Relaxed structures from a DFT study of EtI adsorbed on β-Si3N4(0001) with 6.0 F and 6.0 NH per nm²

They can include metastable forms and reference structures, such as a clean host or a free molecule. Learned potentials proposed many of the starting structures, and made any amorphous part.

A slab (C2F9H32IN60Si45), relaxed in r2SCAN+rVV10 with the first 60 atoms held:
149
Lattice="13.1581 0 0 -6.5791 11.3953 0 0 0 29" pbc="T T F"
H 10.907 0.976 5
H 6.859 1.361 5
H 1.971 1.461 5
H 4.328 4.775 5
H 0.28 5.159 5
H 8.55 5.26 5
H -2.251 8.573 5
H 6.859 8.957 5
H 1.971 9.058 5
H 4.546 1.866 5.36
H -0.657 2.727 5.36
H 9.268 3.005 5.359
H -2.033 5.664 5.36
H 5.922 6.525 5.36
H 2.689 6.803 5.359
H 4.546 9.463 5.36
H -0.657 10.323 5.36
H -3.89 10.602 5.359
N 8.772 0 6.197
Si 10.487 0.212 6.197
Si 7.731 1.379 6.197
Si 1.52 2.207 6.197
N -0.203 2.392 6.197
N 4.609 2.426 6.197
N 8.752 2.779 6.197
N 2.193 3.798 6.197
Si 3.908 4.011 6.197
Si 1.152 5.177 6.197
Si 8.099 6.006 6.197
N -1.97 6.225 6.197
N 6.376 6.191 6.197
N 2.173 6.577 6.197
N -4.386 7.597 6.197
Si -2.672 7.809 6.197
Si 7.731 8.975 6.197
Si 1.52 9.804 6.197
N -0.203 9.989 6.197
N 4.609 10.023 6.197
N -4.406 10.375 6.197
N 4.386 0 7.649
N 10.985 1.02 7.649
N 1.97 1.372 7.649
N 6.782 1.406 7.649
Si 5.059 1.591 7.649
Si -1.152 2.42 7.649
Si 9.251 3.586 7.649
N -2.193 3.799 7.649
N 4.406 4.818 7.649
N 0.203 5.205 7.649
N 8.549 5.171 7.649
Si -1.52 5.389 7.649
Si 5.427 6.218 7.649
Si 2.672 7.384 7.649
N 4.386 7.597 7.649
N -2.173 8.617 7.649
N 1.97 8.969 7.649
N 6.782 9.003 7.649
Si 5.059 9.188 7.649
Si -1.152 10.017 7.649
Si -3.908 11.183 7.649
N 8.771 0 9.104
Si 10.488 0.201 9.091
Si 7.737 1.385 9.093
Si 1.51 2.211 9.091
N -0.218 2.386 9.103
N 4.62 2.416 9.104
N 8.755 2.794 9.104
N 2.193 3.799 9.104
Si 3.91 4.001 9.093
Si 1.16 5.184 9.092
Si 8.089 6.01 9.092
N -1.959 6.214 9.103
N 6.361 6.186 9.104
N 2.177 6.593 9.105
N -4.386 7.598 9.104
Si -2.67 7.799 9.093
Si 7.739 8.983 9.093
Si 1.509 9.808 9.092
N -0.219 9.984 9.105
N 4.621 10.013 9.105
N -4.404 10.392 9.105
N 10.949 1.028 10.535
N 1.994 1.399 10.535
N 6.791 1.372 10.536
N 4.372 4.827 10.537
N 0.213 5.17 10.535
N 8.575 5.197 10.536
N -2.207 8.623 10.537
N 1.994 8.997 10.537
N 6.794 8.968 10.537
Si 5.074 1.588 10.571
Si -1.163 2.405 10.568
Si 9.243 3.602 10.57
Si -1.504 5.384 10.567
Si 5.419 6.206 10.572
Si 2.665 7.403 10.571
Si 5.079 9.187 10.572
Si -1.164 10.004 10.572
Si -3.917 11.197 10.576
N 4.384 -0.001 10.673
N 10.965 3.796 10.67
N 4.387 7.598 10.676
N -0.142 2.352 11.944
N 4.607 2.498 11.947
N 8.686 2.744 11.944
N 6.441 6.151 11.945
N -1.971 6.289 11.941
N 2.105 6.548 11.946
N -0.143 9.955 11.947
N 4.614 10.101 11.947
Si 10.461 0.232 11.979
Si 7.724 1.352 11.982
Si 1.546 2.226 11.974
Si 3.887 4.029 11.981
Si 1.147 5.154 11.979
Si 8.128 6.018 11.982
Si -2.689 7.82 11.981
Si 7.729 8.947 11.984
Si 1.543 9.816 11.982
N -4.476 10.344 11.951
N 8.77 0.001 12.133
N 2.193 3.805 12.13
N -4.382 7.598 12.136
H 4.617 1.967 12.809
H -0.605 2.617 12.805
H 9.117 3.036 12.812
H -1.942 5.768 12.808
H 5.978 6.403 12.81
H 2.545 6.831 12.812
H 4.631 9.573 12.81
H -0.609 10.205 12.811
H -4.022 10.598 12.826
F 6.752 8.905 13.245
F 10.917 1.078 13.253
F 6.767 1.331 13.256
F 2.045 1.419 13.256
F 4.343 4.872 13.256
F 0.189 5.125 13.255
F 8.628 5.196 13.254
F -2.199 8.639 13.256
F 2.047 8.998 13.255
H 0.138 0.064 14.344
C 0.021 0.058 15.427
H 12.414 0.796 15.688
I -3.687 10.402 15.657
H 6.24 10.469 15.726
H 1.709 1.374 15.812
C 1.308 0.415 16.126
H 1.232 0.38 17.209

A slab (C2F9H32IN60Si45), relaxed in r2SCAN+rVV10 with the first 60 atoms held:
149
Lattice="13.1581 0 0 -6.5791 11.3953 0 0 0 29" pbc="T T F"
H 10.907 0.976 5
H 6.859 1.361 5
H 1.971 1.461 5
H 4.328 4.775 5
H 0.28 5.159 5
H 8.55 5.26 5
H -2.251 8.573 5
H 6.859 8.957 5
H 1.971 9.058 5
H 4.546 1.866 5.36
H -0.657 2.727 5.36
H 9.268 3.005 5.359
H -2.033 5.664 5.36
H 5.922 6.525 5.36
H 2.689 6.803 5.359
H 4.546 9.463 5.36
H -0.657 10.323 5.36
H -3.89 10.602 5.359
N 8.772 0 6.197
Si 10.487 0.212 6.197
Si 7.731 1.379 6.197
Si 1.52 2.207 6.197
N -0.203 2.392 6.197
N 4.609 2.426 6.197
N 8.752 2.779 6.197
N 2.193 3.798 6.197
Si 3.908 4.011 6.197
Si 1.152 5.177 6.197
Si 8.099 6.006 6.197
N -1.97 6.225 6.197
N 6.376 6.191 6.197
N 2.173 6.577 6.197
N -4.386 7.597 6.197
Si -2.672 7.809 6.197
Si 7.731 8.975 6.197
Si 1.52 9.804 6.197
N -0.203 9.989 6.197
N 4.609 10.023 6.197
N -4.406 10.375 6.197
N 4.386 0 7.649
N 10.985 1.02 7.649
N 1.97 1.372 7.649
N 6.782 1.406 7.649
Si 5.059 1.591 7.649
Si -1.152 2.42 7.649
Si 9.251 3.586 7.649
N -2.193 3.799 7.649
N 4.406 4.818 7.649
N 0.203 5.205 7.649
N 8.549 5.171 7.649
Si -1.52 5.389 7.649
Si 5.427 6.218 7.649
Si 2.672 7.384 7.649
N 4.386 7.597 7.649
N -2.173 8.617 7.649
N 1.97 8.969 7.649
N 6.782 9.003 7.649
Si 5.059 9.188 7.649
Si -1.152 10.017 7.649
Si -3.908 11.183 7.649
N 8.771 -0.001 9.104
Si 10.487 0.201 9.092
Si 7.738 1.386 9.092
Si 1.51 2.21 9.092
N -0.218 2.387 9.102
N 4.622 2.416 9.104
N 8.754 2.794 9.102
N 2.194 3.798 9.105
Si 3.911 3.999 9.094
Si 1.161 5.184 9.092
Si 8.088 6.011 9.092
N -1.957 6.216 9.103
N 6.359 6.185 9.105
N 2.178 6.592 9.105
N -4.386 7.598 9.104
Si -2.669 7.8 9.093
Si 7.739 8.984 9.094
Si 1.508 9.807 9.093
N -0.22 9.983 9.104
N 4.621 10.012 9.105
N -4.403 10.392 9.105
N 10.949 1.027 10.534
N 1.989 1.397 10.538
N 6.794 1.379 10.537
N 4.376 4.819 10.543
N 0.215 5.17 10.536
N 8.571 5.198 10.536
N -2.204 8.622 10.54
N 1.988 8.995 10.54
N 6.796 8.972 10.54
Si 5.076 1.587 10.57
Si -1.168 2.407 10.563
Si 9.244 3.606 10.565
Si -1.502 5.385 10.566
Si 5.417 6.203 10.573
Si 2.664 7.402 10.572
Si 5.079 9.185 10.572
Si -1.162 10.004 10.573
Si -3.914 11.198 10.574
N 4.386 0 10.667
N -2.195 3.799 10.66
N 4.386 7.596 10.674
N -0.152 2.364 11.938
N 8.698 2.747 11.94
N 6.438 6.152 11.948
N -1.971 6.287 11.941
N 2.11 6.542 11.946
N 4.613 10.097 11.945
Si 10.466 0.23 11.98
Si 7.735 1.357 11.978
Si 1.531 2.222 11.975
N 4.6 2.484 11.951
Si 3.884 4.018 11.984
Si 1.147 5.15 11.981
Si 8.126 6.018 11.982
Si -2.69 7.818 11.982
Si 7.733 8.953 11.985
Si 1.541 9.819 11.984
N -0.145 9.968 11.95
N -4.461 10.342 11.953
N 8.774 0.002 12.132
N 2.19 3.797 12.137
N -4.383 7.598 12.135
H 4.554 1.914 12.79
H -0.62 2.59 12.807
H 9.139 3.031 12.806
H -1.937 5.767 12.809
H 5.976 6.415 12.81
H 2.54 6.835 12.814
H 4.643 9.576 12.813
H -0.6 10.29 12.8
H -3.997 10.613 12.816
F 10.927 1.072 13.254
F 1.996 1.409 13.263
F 6.791 1.355 13.259
F 4.343 4.854 13.265
F 0.191 5.13 13.258
F 8.622 5.197 13.256
F -2.212 8.627 13.268
F 6.768 8.921 13.255
F 2.046 8.998 13.254
H 5.621 2.77 14.858
H 3.174 2.211 15.195
I -2.299 11.194 15.212
C 3.942 1.845 15.871
C 5.201 2.675 15.858
H 4.959 3.68 16.216
H 5.966 2.255 16.51
H 3.524 1.725 16.867

A slab (C2F9H32IN60Si45), relaxed in r2SCAN+rVV10 with the first 60 atoms held:
149
Lattice="13.1581 0 0 -6.5791 11.3953 0 0 0 29" pbc="T T F"
H 10.907 0.976 5
H 6.859 1.361 5
H 1.971 1.461 5
H 4.328 4.775 5
H 0.28 5.159 5
H 8.55 5.26 5
H -2.251 8.573 5
H 6.859 8.957 5
H 1.971 9.058 5
H 4.546 1.866 5.36
H -0.657 2.727 5.36
H 9.268 3.005 5.359
H -2.033 5.664 5.36
H 5.922 6.525 5.36
H 2.689 6.803 5.359
H 4.546 9.463 5.36
H -0.657 10.323 5.36
H -3.89 10.602 5.359
N 8.772 0 6.197
Si 10.487 0.212 6.197
Si 7.731 1.379 6.197
Si 1.52 2.207 6.197
N -0.203 2.392 6.197
N 4.609 2.426 6.197
N 8.752 2.779 6.197
N 2.193 3.798 6.197
Si 3.908 4.011 6.197
Si 1.152 5.177 6.197
Si 8.099 6.006 6.197
N -1.97 6.225 6.197
N 6.376 6.191 6.197
N 2.173 6.577 6.197
N -4.386 7.597 6.197
Si -2.672 7.809 6.197
Si 7.731 8.975 6.197
Si 1.52 9.804 6.197
N -0.203 9.989 6.197
N 4.609 10.023 6.197
N -4.406 10.375 6.197
N 4.386 0 7.649
N 10.985 1.02 7.649
N 1.97 1.372 7.649
N 6.782 1.406 7.649
Si 5.059 1.591 7.649
Si -1.152 2.42 7.649
Si 9.251 3.586 7.649
N -2.193 3.799 7.649
N 4.406 4.818 7.649
N 0.203 5.205 7.649
N 8.549 5.171 7.649
Si -1.52 5.389 7.649
Si 5.427 6.218 7.649
Si 2.672 7.384 7.649
N 4.386 7.597 7.649
N -2.173 8.617 7.649
N 1.97 8.969 7.649
N 6.782 9.003 7.649
Si 5.059 9.188 7.649
Si -1.152 10.017 7.649
Si -3.908 11.183 7.649
N 8.773 0 9.105
Si 10.49 0.201 9.093
Si 7.74 1.385 9.092
Si 1.509 2.213 9.092
N -0.22 2.387 9.105
N 4.622 2.417 9.103
N 8.757 2.794 9.105
N 2.193 3.8 9.104
Si 3.91 4.002 9.094
Si 1.16 5.186 9.094
Si 8.086 6.009 9.094
N -1.958 6.213 9.105
N 6.359 6.185 9.105
N 2.176 6.593 9.105
N 8.771 7.596 9.104
Si -2.671 7.798 9.091
Si 7.738 8.983 9.092
Si 1.51 9.807 9.092
N -0.218 9.983 9.102
N 4.622 10.013 9.103
N -4.404 10.391 9.102
N 10.955 1.021 10.542
N 1.992 1.399 10.536
N 6.795 1.372 10.536
N 4.375 4.823 10.54
N 0.216 5.175 10.54
N 8.566 5.197 10.541
N -2.21 8.623 10.535
N 1.989 8.994 10.538
N 6.794 8.976 10.538
Si 5.078 1.585 10.565
Si -1.163 2.405 10.572
Si 9.243 3.605 10.572
Si -1.5 5.388 10.572
Si 5.417 6.205 10.574
Si 2.665 7.399 10.574
Si 5.076 9.183 10.568
Si -1.167 10.003 10.564
Si -3.913 11.202 10.564
N 4.386 0 10.659
N -2.193 3.799 10.674
N 4.385 7.597 10.666
N -0.142 2.353 11.947
N 4.607 2.486 11.94
N 8.689 2.744 11.946
N -1.968 6.299 11.946
N -0.151 9.959 11.939
N 4.599 10.082 11.946
N -4.458 10.344 11.939
Si 10.464 0.22 11.983
Si 7.727 1.352 11.981
Si 1.546 2.219 11.981
Si 3.889 4.017 11.982
Si 1.154 5.154 11.985
Si 8.117 6.021 11.985
N 6.432 6.168 11.952
N 2.119 6.543 11.953
Si -2.695 7.827 11.981
Si 7.734 8.957 11.98
Si 1.533 9.818 11.977
N 8.77 -0.001 12.137
N 2.195 3.798 12.134
N -4.387 7.601 12.135
H 4.644 1.967 12.808
H -0.604 2.616 12.809
H 9.117 3.038 12.815
H -1.942 5.777 12.813
H 5.974 6.48 12.805
H 2.588 6.812 12.814
H 4.552 9.512 12.784
H -0.619 10.186 12.807
H -4.019 10.63 12.806
F 10.926 1.052 13.266
F 6.77 1.332 13.257
F 2.041 1.398 13.256
F 4.365 4.819 13.271
F 0.189 5.123 13.255
F 8.625 5.199 13.255
F -2.232 8.669 13.254
F 2.004 9.007 13.265
F 6.794 8.969 13.265
H 3.513 9.91 15.011
H 5.299 9.89 15.038
I 4.371 7.406 15.176
C 4.394 9.548 15.535
C 4.372 9.873 17.007
H 4.385 10.96 17.127
H 3.474 9.489 17.489
H 5.241 9.465 17.522
